Relaxed structures: P6222 TaGe2(10-11) on C2/c Nb2O5(100)

2 cells of TaGe2(10-11) on 3 of Nb2O5(100), with [1-210] along [010]; the film is strained by +4.2% and −1.6% in the plane and −0.6% along its normal. The learned potential PET-MAD placed the film on the substrate, for up to three pairs of terminations. DFT then relaxed up to 6 Å on each side of the interface, with the rest of the substrate held and the rest of the film rigid, and the same atoms of each slab alone.

The interface (48 Ge, 36 Nb, 90 O and 24 Ta atoms), relaxed in r2SCAN+rVV10:
198
Lattice="4.868 0 0 0 16.6342 0 0 0 46.08" pbc="T T F"
O 4.728 2.349 6.763
O 0.142 5.122 6.766
O 4.728 7.894 6.763
O 0.142 10.666 6.766
O 4.728 13.438 6.763
O 0.142 16.211 6.766
O 2.331 2.125 7.548
O 2.537 4.896 7.546
O 2.331 7.67 7.548
O 2.537 10.441 7.546
O 2.331 13.214 7.548
O 2.537 15.986 7.546
Nb 3.782 0.767 7.564
Nb 1.077 3.539 7.563
Nb 3.782 6.312 7.564
Nb 1.077 9.084 7.563
Nb 3.782 11.857 7.564
Nb 1.077 14.629 7.563
O 4.353 0.87 9.355
O 0.513 3.641 9.355
O 4.353 6.415 9.355
O 0.513 9.186 9.355
O 4.353 11.959 9.355
O 0.513 14.73 9.355
O 2.152 0.005 10.691
O 2.714 2.777 10.691
O 2.152 5.55 10.691
O 2.714 8.322 10.691
O 2.152 11.095 10.691
O 2.714 13.867 10.691
Nb 3.685 1.32 11.092
Nb 1.184 4.093 11.093
Nb 3.685 6.865 11.092
Nb 1.184 9.637 11.093
Nb 3.685 12.41 11.092
Nb 1.184 15.182 11.093
O 0.352 2.2 11.898
O 4.516 4.972 11.898
O 0.352 7.744 11.898
O 4.516 10.517 11.898
O 0.352 13.289 11.898
O 4.516 16.061 11.898
O 2.786 1.142 12.99
O 2.082 3.915 12.99
O 2.786 6.687 12.99
O 2.082 9.459 12.99
O 2.786 12.232 12.99
O 2.082 15.004 12.99
Nb 1.259 2.033 13.805
Nb 3.609 4.805 13.805
Nb 1.259 7.578 13.805
Nb 3.609 10.35 13.805
Nb 1.259 13.122 13.805
Nb 3.609 15.895 13.805
O 0.276 0.571 14.188
O 4.592 3.344 14.188
O 0.276 6.116 14.188
O 4.592 8.888 14.188
O 0.276 11.661 14.188
O 4.592 14.433 14.188
O 1.948 2.5 15.527
O 2.92 5.272 15.527
O 1.948 8.045 15.527
O 2.92 10.817 15.527
O 1.948 13.589 15.527
O 2.92 16.362 15.527
O 4.592 1.657 16.866
O 0.276 4.429 16.866
O 4.592 7.201 16.866
O 0.276 9.974 16.866
O 4.592 12.746 16.866
O 0.276 15.518 16.866
Nb 3.609 0.195 17.249
Nb 1.259 2.967 17.249
Nb 3.609 5.739 17.249
Nb 1.259 8.512 17.249
Nb 3.609 11.284 17.249
Nb 1.259 14.057 17.249
O 2.082 1.086 18.064
O 2.786 3.858 18.064
O 2.082 6.63 18.064
O 2.786 9.403 18.064
O 2.082 12.175 18.064
O 2.786 14.947 18.064
O 0.343 13.893 19.149
O 4.511 0.03 19.167
O 0.371 2.792 19.163
O 4.526 5.583 19.155
O 0.366 8.355 19.163
O 4.515 11.106 19.167
Nb 3.699 3.675 19.941
Nb 1.192 12.018 19.949
Nb 3.67 14.812 19.934
Nb 1.194 6.459 19.956
Nb 3.698 9.239 19.971
Nb 1.158 0.937 20.053
O 2.733 7.76 20.312
O 2.742 2.221 20.366
O 2.173 5.008 20.371
O 2.149 10.546 20.381
O 2.697 13.34 20.37
O 2.164 16.091 20.39
O 4.456 4.125 21.649
O 0.599 7.026 21.706
O 0.419 12.441 21.652
O 4.397 15.304 21.673
O 0.589 1.361 21.778
O 4.236 9.521 21.8
O 2.228 3.218 23.161
O 2.821 6.02 23.207
O 2.127 14.262 23.225
Nb 3.659 4.359 23.343
O 2.45 11.339 23.256
Nb 1.029 12.788 23.406
Nb 3.703 15.469 23.385
O 2.58 0.326 23.492
Nb 1.116 6.993 23.508
Nb 3.52 9.882 23.516
Nb 1.06 1.623 23.717
O 0.432 5.412 24.094
O 4.435 13.741 24.076
O 0.105 11.011 24.171
O 2.308 8.555 24.261
O 4.652 8.042 24.391
O 4.613 2.843 24.486
O 0.181 16.417 24.474
Ge 2.22 2.263 25.897
Ge 4.59 10.767 25.994
Ta 3.513 8.219 26.128
Ge 3.627 5.538 26.244
Ge 1.369 13.795 26.255
Ta 1.002 16.43 26.331
Ta 4.649 3.067 26.763
Ge 1.107 8.954 27.136
Ta 2.234 11.458 27.113
Ge 3.495 0.653 27.26
Ta 1.107 6.304 27.561
Ta 3.557 14.679 27.602
Ge 2.25 3.959 27.875
Ge 4.708 12.384 28.011
Ge 1.08 1.575 28.618
Ge 3.551 7.122 28.631
Ge 3.563 9.816 28.64
Ge 1.13 15.443 28.754
Ge 4.699 4.769 29.283
Ge 2.294 13.124 29.347
Ta 1.125 10.703 29.741
Ta 3.501 2.396 29.767
Ge 1.069 7.954 29.778
Ge 3.495 16.296 29.818
Ta 2.261 5.602 30.457
Ta 4.69 13.926 30.503
Ge 1.074 3.215 31.013
Ge 3.514 11.514 31.041
Ta 1.078 0.465 31.061
Ta 3.518 8.762 31.052
Ge 4.716 6.372 31.611
Ge 2.282 14.689 31.611
Ge 3.542 4.008 32.217
Ge 1.108 12.326 32.217
Ge 3.542 1.269 32.258
Ge 1.108 9.586 32.258
Ge 2.279 7.22 32.864
Ge 4.713 15.537 32.864
Ge 1.06 2.046 33.436
Ta 1.089 4.811 33.428
Ge 3.494 10.363 33.436
Ta 3.523 13.128 33.428
Ta 4.723 7.995 34.032
Ta 2.289 16.313 34.032
Ta 3.53 2.867 34.617
Ge 3.504 5.622 34.619
Ta 1.097 11.184 34.617
Ge 1.07 13.94 34.619
Ge 4.704 0.515 35.234
Ge 2.27 8.832 35.234
Ge 1.131 3.68 35.847
Ge 1.123 6.466 35.807
Ge 3.565 11.998 35.847
Ge 3.557 14.784 35.807
Ge 2.32 1.317 36.554
Ge 4.754 9.634 36.554
Ta 3.541 7.219 36.892
Ta 1.107 15.536 36.892
Ge 3.526 4.483 37.057
Ge 1.092 12.8 37.057
Ta 4.708 2.092 37.604
Ta 2.275 10.409 37.604
Ta 1.089 5.317 38.151
Ta 3.523 13.634 38.151
Ge 1.057 8.006 38.364
Ge 3.491 16.323 38.364
Ge 2.307 2.954 38.825
Ge 4.74 11.271 38.825
Ge 3.505 5.858 39.348
Ge 1.071 14.175 39.348
Ge 0.985 0.301 39.351
Ge 3.419 8.618 39.351

The strained slab of P6222 TaGe2(10-11) alone (48 Ge and 24 Ta atoms), relaxed in r2SCAN+rVV10:
72
Lattice="4.868 0 0 0 16.6342 0 0 0 26.88" pbc="T T F"
Ge 2.113 2.223 6.506
Ge 4.547 10.54 6.505
Ge 3.738 5.507 7.103
Ge 1.304 13.824 7.103
Ta 3.506 8.128 7.357
Ta 1.073 16.445 7.357
Ta 4.673 3.015 7.88
Ta 2.239 11.332 7.88
Ge 3.487 0.652 8.016
Ge 1.052 8.969 8.016
Ta 1.139 6.317 8.448
Ta 3.574 14.634 8.448
Ge 2.245 3.864 8.63
Ge 4.679 12.181 8.63
Ge 1.16 1.493 9.553
Ge 3.594 9.81 9.553
Ge 3.563 7.049 9.658
Ge 1.129 15.367 9.658
Ge 4.74 4.722 10.155
Ge 2.306 13.039 10.155
Ta 3.553 2.36 10.669
Ge 1.085 7.922 10.685
Ta 1.119 10.677 10.669
Ge 3.519 16.239 10.685
Ta 2.279 5.524 11.394
Ta 4.713 13.841 11.394
Ge 1.101 3.149 11.912
Ge 3.535 11.466 11.912
Ta 1.105 0.399 11.988
Ta 3.539 8.716 11.988
Ge 4.742 6.31 12.511
Ge 2.308 14.627 12.511
Ge 3.568 3.947 13.116
Ge 1.134 12.264 13.116
Ge 3.568 1.207 13.158
Ge 1.134 9.524 13.158
Ge 2.305 7.158 13.764
Ge 4.739 15.475 13.764
Ge 1.086 1.984 14.336
Ta 1.115 4.749 14.328
Ge 3.52 10.301 14.336
Ta 3.549 13.066 14.328
Ta 4.749 7.934 14.931
Ta 2.315 16.251 14.931
Ta 3.556 2.805 15.517
Ge 3.53 5.561 15.519
Ta 1.122 11.123 15.517
Ge 1.096 13.878 15.519
Ge 4.73 0.453 16.133
Ge 2.296 8.77 16.133
Ge 1.157 3.619 16.747
Ge 1.149 6.404 16.707
Ge 3.591 11.936 16.747
Ge 3.583 14.722 16.707
Ge 2.346 1.255 17.454
Ge 4.78 9.572 17.454
Ta 3.567 7.157 17.791
Ta 1.133 15.474 17.791
Ge 3.552 4.421 17.956
Ge 1.118 12.738 17.956
Ta 4.734 2.03 18.504
Ta 2.3 10.348 18.504
Ta 1.115 5.255 19.051
Ta 3.549 13.572 19.051
Ge 1.083 7.944 19.264
Ge 3.517 16.261 19.264
Ge 2.332 2.892 19.724
Ge 4.766 11.209 19.724
Ge 3.531 5.796 20.247
Ge 1.097 14.113 20.247
Ge 1.011 0.239 20.25
Ge 3.445 8.556 20.25

The interface (48 Ge, 36 Nb, 90 O and 24 Ta atoms), relaxed in r2SCAN+rVV10:
198
Lattice="4.868 0 0 0 16.6342 0 0 0 46.08" pbc="T T F"
O 4.728 2.349 6.547
O 4.728 7.894 6.547
O 4.728 13.438 6.547
O 0.142 5.122 6.551
O 0.142 10.666 6.551
O 0.142 16.211 6.551
Nb 3.782 0.767 7.349
O 2.331 2.125 7.333
Nb 1.077 3.539 7.348
O 2.537 4.896 7.33
Nb 3.782 6.312 7.349
O 2.331 7.67 7.333
Nb 1.077 9.084 7.348
O 2.537 10.441 7.33
Nb 3.782 11.857 7.349
O 2.331 13.214 7.333
Nb 1.077 14.629 7.348
O 2.537 15.986 7.33
O 4.353 0.87 9.139
O 0.513 3.641 9.14
O 4.353 6.415 9.139
O 0.513 9.186 9.14
O 4.353 11.959 9.139
O 0.513 14.73 9.14
O 2.152 0.005 10.476
O 2.714 2.777 10.476
O 2.152 5.55 10.476
O 2.714 8.322 10.476
O 2.152 11.095 10.476
O 2.714 13.867 10.476
Nb 3.685 1.32 10.877
Nb 1.184 4.093 10.877
Nb 3.685 6.865 10.877
Nb 1.184 9.637 10.877
Nb 3.685 12.41 10.877
Nb 1.184 15.182 10.877
O 0.352 2.2 11.683
O 4.516 4.972 11.683
O 0.352 7.744 11.683
O 4.516 10.517 11.683
O 0.352 13.289 11.683
O 4.516 16.061 11.683
O 2.786 1.142 12.775
O 2.082 3.915 12.775
O 2.786 6.687 12.775
O 2.082 9.459 12.775
O 2.786 12.232 12.775
O 2.082 15.004 12.775
Nb 1.259 2.033 13.59
Nb 3.609 4.805 13.59
Nb 1.259 7.578 13.59
Nb 3.609 10.35 13.59
Nb 1.259 13.122 13.59
Nb 3.609 15.895 13.59
O 0.276 0.571 13.972
O 4.592 3.344 13.972
O 0.276 6.116 13.972
O 4.592 8.888 13.972
O 0.276 11.661 13.972
O 4.592 14.433 13.972
O 1.948 2.5 15.312
O 2.92 5.272 15.312
O 1.948 8.045 15.312
O 2.92 10.817 15.312
O 1.948 13.589 15.312
O 2.92 16.362 15.312
O 4.592 1.657 16.651
O 0.276 4.429 16.651
O 4.592 7.201 16.651
O 0.276 9.974 16.651
O 4.592 12.746 16.651
O 0.276 15.518 16.651
Nb 3.609 0.195 17.033
Nb 1.259 2.967 17.033
Nb 3.609 5.739 17.033
Nb 1.259 8.512 17.033
Nb 3.609 11.284 17.033
Nb 1.259 14.057 17.033
O 2.082 1.086 17.849
O 2.786 3.858 17.849
O 2.082 6.63 17.849
O 2.786 9.403 17.849
O 2.082 12.175 17.849
O 2.786 14.947 17.849
O 4.506 0.009 18.946
O 0.344 2.808 18.925
O 4.521 5.587 18.943
O 4.519 11.119 18.946
O 0.343 8.357 18.955
O 0.351 13.883 18.963
Nb 1.197 0.895 19.664
Nb 3.671 9.264 19.727
Nb 1.2 12.056 19.735
Nb 3.706 3.706 19.773
Nb 1.172 6.473 19.764
Nb 3.728 14.796 19.88
O 2.17 5.028 20.147
O 2.154 16.09 20.144
O 2.697 2.257 20.157
O 2.701 7.804 20.155
O 2.158 10.566 20.154
O 2.687 13.312 20.19
O 0.399 1.381 21.358
O 4.431 4.218 21.475
O 0.515 6.909 21.54
O 4.347 9.692 21.534
O 0.438 12.423 21.507
O 4.353 15.144 21.566
O 2.756 0.375 22.794
O 2.465 3.053 22.835
Nb 1.31 1.485 22.96
O 2.667 5.864 23.019
O 2.321 14.115 22.989
O 2.135 8.739 23.165
O 2.573 11.415 23.234
Nb 1.172 12.71 23.186
Nb 3.837 4.161 23.307
Nb 1.292 7.075 23.253
Nb 3.724 9.886 23.25
Nb 3.746 15.411 23.572
O 0.179 2.906 23.891
O 0.367 0.13 24.005
O 4.48 8.215 24.067
O 0.168 11.066 24.151
O 4.844 13.807 24.392
O 0.227 5.768 24.527
Ge 3.688 6.991 25.335
Ge 2.34 15.79 25.537
Ge 2.525 3.401 25.874
Ge 4.607 0.253 25.997
Ge 0.068 11.385 26.054
Ta 1.394 5.852 26.437
Ta 4.077 14 26.391
Ge 1.656 8.499 26.479
Ta 0.171 2.586 27.205
Ta 2.644 10.763 27.304
Ge 1.609 13.202 27.344
Ge 3.842 4.892 27.513
Ta 3.973 7.544 27.842
Ta 1.435 15.861 27.848
Ge 2.671 1.616 27.968
Ge 0.229 9.897 28.255
Ge 3.993 12.444 28.843
Ge 3.904 15.167 28.833
Ge 1.535 4.053 28.86
Ge 1.524 6.774 28.933
Ge 0.2 0.882 29.479
Ge 2.67 9.103 29.559
Ta 3.906 3.231 30.023
Ta 1.532 11.515 29.989
Ge 1.46 14.262 30.03
Ge 3.911 5.956 30.053
Ta 2.655 0.028 30.715
Ta 0.226 8.338 30.728
Ge 1.452 2.395 31.271
Ta 1.477 5.161 31.277
Ge 3.886 10.713 31.271
Ta 3.911 13.478 31.277
Ge 2.672 7.565 31.845
Ge 0.238 15.882 31.845
Ge 3.932 1.611 32.45
Ge 3.933 4.351 32.492
Ge 1.498 9.929 32.45
Ge 1.499 12.668 32.492
Ge 0.235 6.717 33.098
Ge 2.67 15.034 33.098
Ta 1.48 0.809 33.662
Ge 1.45 3.574 33.67
Ta 3.914 9.126 33.662
Ge 3.884 11.891 33.67
Ta 2.672 5.933 34.247
Ta 0.238 14.25 34.247
Ge 1.452 8.305 34.84
Ge 3.886 16.622 34.84
Ta 3.909 2.782 34.878
Ta 1.475 11.099 34.878
Ge 0.237 5.139 35.452
Ge 2.671 13.456 35.452
Ge 3.931 7.5 36.008
Ge 1.497 15.818 36.008
Ge 1.518 1.941 36.058
Ge 3.952 10.258 36.058
Ge 2.687 4.356 36.855
Ge 0.253 12.674 36.855
Ge 3.88 1.182 37.212
Ta 1.514 6.756 37.168
Ge 1.446 9.499 37.212
Ta 3.948 15.073 37.168
Ta 0.227 3.47 37.807
Ta 2.661 11.787 37.807
Ta 1.453 0.295 38.363
Ta 3.887 8.612 38.363
Ge 4.14 5.912 38.482
Ge 1.706 14.229 38.482
Ge 2.675 2.742 39.019
Ge 0.241 11.059 39.019
Ge 3.895 0.089 39.516
Ge 1.461 8.406 39.516

The strained slab of P6222 TaGe2(10-11) alone (48 Ge and 24 Ta atoms), relaxed in r2SCAN+rVV10:
72
Lattice="4.868 0 0 0 16.6342 0 0 0 28" pbc="T T F"
Ge 3.904 5.933 6.875
Ge 1.47 14.25 6.875
Ge 2.726 3.309 7.377
Ge 0.292 11.626 7.377
Ge 4.29 0.124 7.923
Ge 1.856 8.441 7.923
Ta 1.482 5.806 8.082
Ta 3.916 14.123 8.082
Ta 0.307 2.566 8.682
Ta 2.741 10.883 8.682
Ge 3.956 4.861 9.191
Ge 1.522 13.178 9.191
Ta 4.1 7.611 9.323
Ta 1.666 15.928 9.323
Ge 2.768 1.699 9.584
Ge 0.334 10.016 9.584
Ge 1.63 4.094 10.385
Ge 1.645 6.872 10.447
Ge 4.064 12.411 10.385
Ge 4.079 15.19 10.447
Ge 0.351 0.896 11.004
Ge 2.785 9.213 11.004
Ta 4.007 3.237 11.568
Ge 4.02 6.025 11.613
Ta 1.573 11.554 11.568
Ge 1.586 14.342 11.613
Ta 2.774 0.093 12.21
Ta 0.34 8.41 12.21
Ge 1.563 2.452 12.801
Ta 1.588 5.218 12.807
Ge 3.997 10.769 12.801
Ta 4.022 13.535 12.807
Ge 2.783 7.622 13.375
Ge 0.349 15.939 13.375
Ge 4.043 1.668 13.98
Ge 4.044 4.408 14.021
Ge 1.609 9.985 13.98
Ge 1.61 12.725 14.021
Ge 0.346 6.774 14.628
Ge 2.78 15.091 14.628
Ta 1.591 0.866 15.191
Ge 1.561 3.631 15.2
Ta 4.025 9.182 15.191
Ge 3.995 11.948 15.2
Ta 2.783 5.99 15.777
Ta 0.349 14.307 15.777
Ge 3.997 0.044 16.37
Ta 4.02 2.838 16.408
Ge 1.563 8.361 16.37
Ta 1.586 11.155 16.408
Ge 0.348 5.196 16.982
Ge 2.782 13.513 16.982
Ge 4.042 7.557 17.538
Ge 1.608 15.874 17.538
Ge 1.629 1.998 17.587
Ge 4.063 10.315 17.587
Ge 2.797 4.413 18.385
Ge 0.363 12.73 18.385
Ge 3.991 1.239 18.742
Ta 1.625 6.813 18.698
Ge 1.557 9.556 18.742
Ta 4.059 15.13 18.698
Ta 0.338 3.526 19.336
Ta 2.772 11.843 19.336
Ta 1.564 0.351 19.893
Ta 3.998 8.668 19.893
Ge 4.25 5.968 20.012
Ge 1.816 14.285 20.012
Ge 2.786 2.799 20.548
Ge 0.352 11.116 20.548
Ge 4.006 0.145 21.045
Ge 1.572 8.463 21.045

The interface (48 Ge, 36 Nb, 90 O and 24 Ta atoms), relaxed in r2SCAN+rVV10:
198
Lattice="4.868 0 0 0 16.6342 0 0 0 46.08" pbc="T T F"
O 4.728 2.349 6.501
O 0.142 5.122 6.504
O 4.728 7.894 6.501
O 0.142 10.666 6.504
O 4.728 13.438 6.501
O 0.142 16.211 6.504
Nb 3.782 0.767 7.302
O 2.331 2.125 7.286
Nb 1.077 3.539 7.301
O 2.537 4.896 7.284
Nb 3.782 6.312 7.302
O 2.331 7.67 7.286
Nb 1.077 9.084 7.301
O 2.537 10.441 7.284
Nb 3.782 11.857 7.302
O 2.331 13.214 7.286
Nb 1.077 14.629 7.301
O 2.537 15.986 7.284
O 4.353 0.87 9.093
O 0.513 3.641 9.093
O 4.353 6.415 9.093
O 0.513 9.186 9.093
O 4.353 11.959 9.093
O 0.513 14.73 9.093
O 2.152 0.005 10.429
O 2.714 2.777 10.429
O 2.152 5.55 10.429
O 2.714 8.322 10.429
O 2.152 11.095 10.429
O 2.714 13.867 10.429
Nb 3.685 1.32 10.83
Nb 1.184 4.093 10.831
Nb 3.685 6.865 10.83
Nb 1.184 9.637 10.831
Nb 3.685 12.41 10.83
Nb 1.184 15.182 10.831
O 0.352 2.2 11.636
O 4.516 4.972 11.636
O 0.352 7.744 11.636
O 4.516 10.517 11.636
O 0.352 13.289 11.636
O 4.516 16.061 11.636
O 2.786 1.142 12.728
O 2.082 3.915 12.728
O 2.786 6.687 12.728
O 2.082 9.459 12.728
O 2.786 12.232 12.728
O 2.082 15.004 12.728
Nb 1.259 2.033 13.543
Nb 3.609 4.805 13.543
Nb 1.259 7.578 13.543
Nb 3.609 10.35 13.543
Nb 1.259 13.122 13.543
Nb 3.609 15.895 13.543
O 0.276 0.571 13.925
O 4.592 3.344 13.925
O 0.276 6.116 13.925
O 4.592 8.888 13.925
O 0.276 11.661 13.925
O 4.592 14.433 13.925
O 1.948 2.5 15.265
O 2.92 5.272 15.265
O 1.948 8.045 15.265
O 2.92 10.817 15.265
O 1.948 13.589 15.265
O 2.92 16.362 15.265
O 4.592 1.657 16.604
O 0.276 4.429 16.604
O 4.592 7.201 16.604
O 0.276 9.974 16.604
O 4.592 12.746 16.604
O 0.276 15.518 16.604
Nb 3.609 0.195 16.987
Nb 1.259 2.967 16.987
Nb 3.609 5.739 16.987
Nb 1.259 8.512 16.987
Nb 3.609 11.284 16.987
Nb 1.259 14.057 16.987
O 2.082 1.086 17.802
O 2.786 3.858 17.802
O 2.082 6.63 17.802
O 2.786 9.403 17.802
O 2.082 12.175 17.802
O 2.786 14.947 17.802
O 4.511 0.027 18.892
O 0.345 2.805 18.903
O 4.509 5.579 18.889
O 0.353 8.349 18.89
O 4.516 11.118 18.894
O 0.351 13.898 18.883
Nb 1.165 0.922 19.734
Nb 3.682 3.691 19.71
Nb 1.178 6.468 19.684
Nb 3.698 9.234 19.735
Nb 1.189 12.005 19.676
Nb 3.685 14.789 19.694
O 2.701 2.236 20.119
O 2.14 5.005 20.095
O 2.715 7.768 20.106
O 2.154 10.55 20.112
O 2.714 13.323 20.095
O 2.146 16.085 20.104
O 0.475 1.326 21.446
O 4.353 4.213 21.422
O 0.494 6.975 21.41
O 0.467 12.537 21.374
O 4.339 15.273 21.435
O 4.363 9.654 21.453
O 2.138 3.199 22.993
O 2.679 11.506 23.034
O 2.65 0.405 23.138
O 2.575 5.931 23.127
O 2.178 8.724 23.14
Nb 1.051 12.73 23.142
O 2.249 14.223 23.146
Nb 1.125 1.716 23.235
Nb 3.793 4.418 23.224
Nb 1.144 7.182 23.155
Nb 3.699 15.501 23.188
Nb 3.725 10.021 23.252
O 4.504 2.725 23.872
O 0.321 11.05 23.88
O 4.622 13.788 23.935
O 0.188 5.54 23.954
O 4.553 8.197 24.071
O 0.278 16.469 24.057
Ge 3.967 7.452 25.816
Ge 1.138 15.94 25.828
Ge 1.511 2.129 26.041
Ge 3.353 10.447 26.032
Ge 2.581 4.681 26.401
Ge 0.016 13.105 26.513
Ge 3.886 1.484 26.942
Ge 1.234 9.753 27.055
Ta 1.43 7.098 27.217
Ta 3.697 15.452 27.26
Ta 0.183 3.903 27.76
Ta 2.48 12.273 27.776
Ge 3.849 6.249 28.262
Ge 1.301 14.629 28.277
Ta 1.404 0.709 28.439
Ta 3.869 9.011 28.422
Ge 2.64 3.104 28.766
Ge 0.096 11.472 28.789
Ge 1.452 5.482 29.498
Ge 3.806 13.828 29.521
Ge 1.43 8.248 29.556
Ge 3.846 16.595 29.562
Ge 0.148 2.308 30.125
Ge 2.546 10.614 30.103
Ta 3.842 4.668 30.706
Ge 3.798 7.401 30.72
Ta 1.352 12.973 30.714
Ge 1.345 15.721 30.726
Ta 2.571 1.466 31.334
Ta 0.137 9.783 31.334
Ge 1.344 3.838 31.932
Ta 1.369 6.604 31.938
Ge 3.778 12.155 31.932
Ta 3.803 14.921 31.938
Ge 0.13 0.691 32.506
Ge 2.564 9.008 32.506
Ge 3.824 3.054 33.111
Ge 1.39 11.371 33.111
Ge 3.824 5.794 33.153
Ge 1.39 14.111 33.153
Ge 0.127 8.16 33.759
Ge 2.561 16.477 33.759
Ta 1.371 2.252 34.323
Ge 1.342 5.017 34.331
Ta 3.805 10.569 34.323
Ge 3.776 13.334 34.331
Ta 2.557 7.372 34.898
Ta 0.123 15.689 34.898
Ta 3.798 4.213 35.548
Ta 1.364 12.53 35.548
Ge 3.774 1.446 35.557
Ge 1.34 9.763 35.557
Ge 0.126 6.573 36.1
Ge 2.56 14.89 36.1
Ge 1.374 0.594 36.618
Ge 3.808 8.911 36.618
Ge 1.377 3.372 36.708
Ge 3.811 11.689 36.708
Ge 2.54 5.726 37.543
Ge 0.106 14.043 37.543
Ta 1.394 8.152 37.834
Ta 3.828 16.469 37.834
Ge 3.788 2.488 38.212
Ge 1.354 10.806 38.212
Ta 0.085 4.9 38.443
Ta 2.519 13.217 38.443
Ta 1.347 1.688 38.899
Ta 3.781 10.005 38.899
Ge 3.969 7.366 39.086
Ge 1.535 15.683 39.086
Ge 2.451 4.083 39.652
Ge 0.017 12.4 39.652

The strained slab of P6222 TaGe2(10-11) alone (48 Ge and 24 Ta atoms), relaxed in r2SCAN+rVV10:
72
Lattice="4.868 0 0 0 16.6342 0 0 0 26.88" pbc="T T F"
Ge 1.14 2.251 6.566
Ge 3.637 7.937 6.572
Ge 3.574 10.568 6.566
Ge 1.202 16.253 6.573
Ge 2.394 4.88 7.104
Ge 4.827 13.197 7.104
Ge 3.746 1.637 7.626
Ge 1.312 9.954 7.626
Ta 1.23 7.304 7.818
Ta 3.664 15.621 7.818
Ta 4.859 4.065 8.364
Ta 2.425 12.382 8.364
Ge 3.683 6.456 8.82
Ge 1.249 14.773 8.821
Ta 1.309 0.882 9.095
Ta 3.743 9.199 9.095
Ge 2.468 3.291 9.361
Ge 0.034 11.608 9.361
Ge 1.296 5.644 10.104
Ge 3.73 13.961 10.104
Ge 3.741 0.093 10.166
Ge 1.307 8.41 10.166
Ge 0.003 2.472 10.737
Ge 2.436 10.789 10.738
Ta 3.687 4.816 11.326
Ge 3.674 7.561 11.323
Ta 1.253 13.133 11.326
Ge 1.239 15.878 11.323
Ta 2.454 1.63 11.941
Ta 0.02 9.947 11.941
Ge 1.228 4.002 12.539
Ta 1.252 6.768 12.544
Ge 3.662 12.319 12.539
Ta 3.686 15.085 12.544
Ge 0.013 0.855 13.112
Ge 2.447 9.172 13.112
Ge 3.707 3.218 13.718
Ge 1.273 11.536 13.718
Ge 3.708 5.958 13.759
Ge 1.274 14.275 13.759
Ge 2.445 0.007 14.365
Ge 0.011 8.324 14.365
Ta 1.255 2.416 14.929
Ge 1.225 5.181 14.937
Ta 3.689 10.733 14.929
Ge 3.659 13.498 14.937
Ta 2.44 7.536 15.504
Ta 0.006 15.854 15.504
Ge 3.657 1.61 16.163
Ta 3.682 4.377 16.154
Ge 1.223 9.927 16.163
Ta 1.248 12.694 16.154
Ge 0.009 6.737 16.706
Ge 2.443 15.054 16.706
Ge 1.257 0.758 17.225
Ge 3.692 9.075 17.225
Ge 1.26 3.536 17.314
Ge 3.695 11.853 17.314
Ge 2.424 5.89 18.149
Ge 4.858 14.207 18.149
Ta 3.712 -0.001 18.441
Ta 1.278 8.316 18.441
Ge 3.672 2.653 18.819
Ge 1.238 10.97 18.819
Ta 4.837 5.065 19.05
Ta 2.402 13.382 19.05
Ta 1.231 1.852 19.505
Ta 3.665 10.169 19.505
Ge 3.853 7.53 19.692
Ge 1.419 15.848 19.692
Ge 2.334 4.248 20.258
Ge 4.768 12.565 20.258
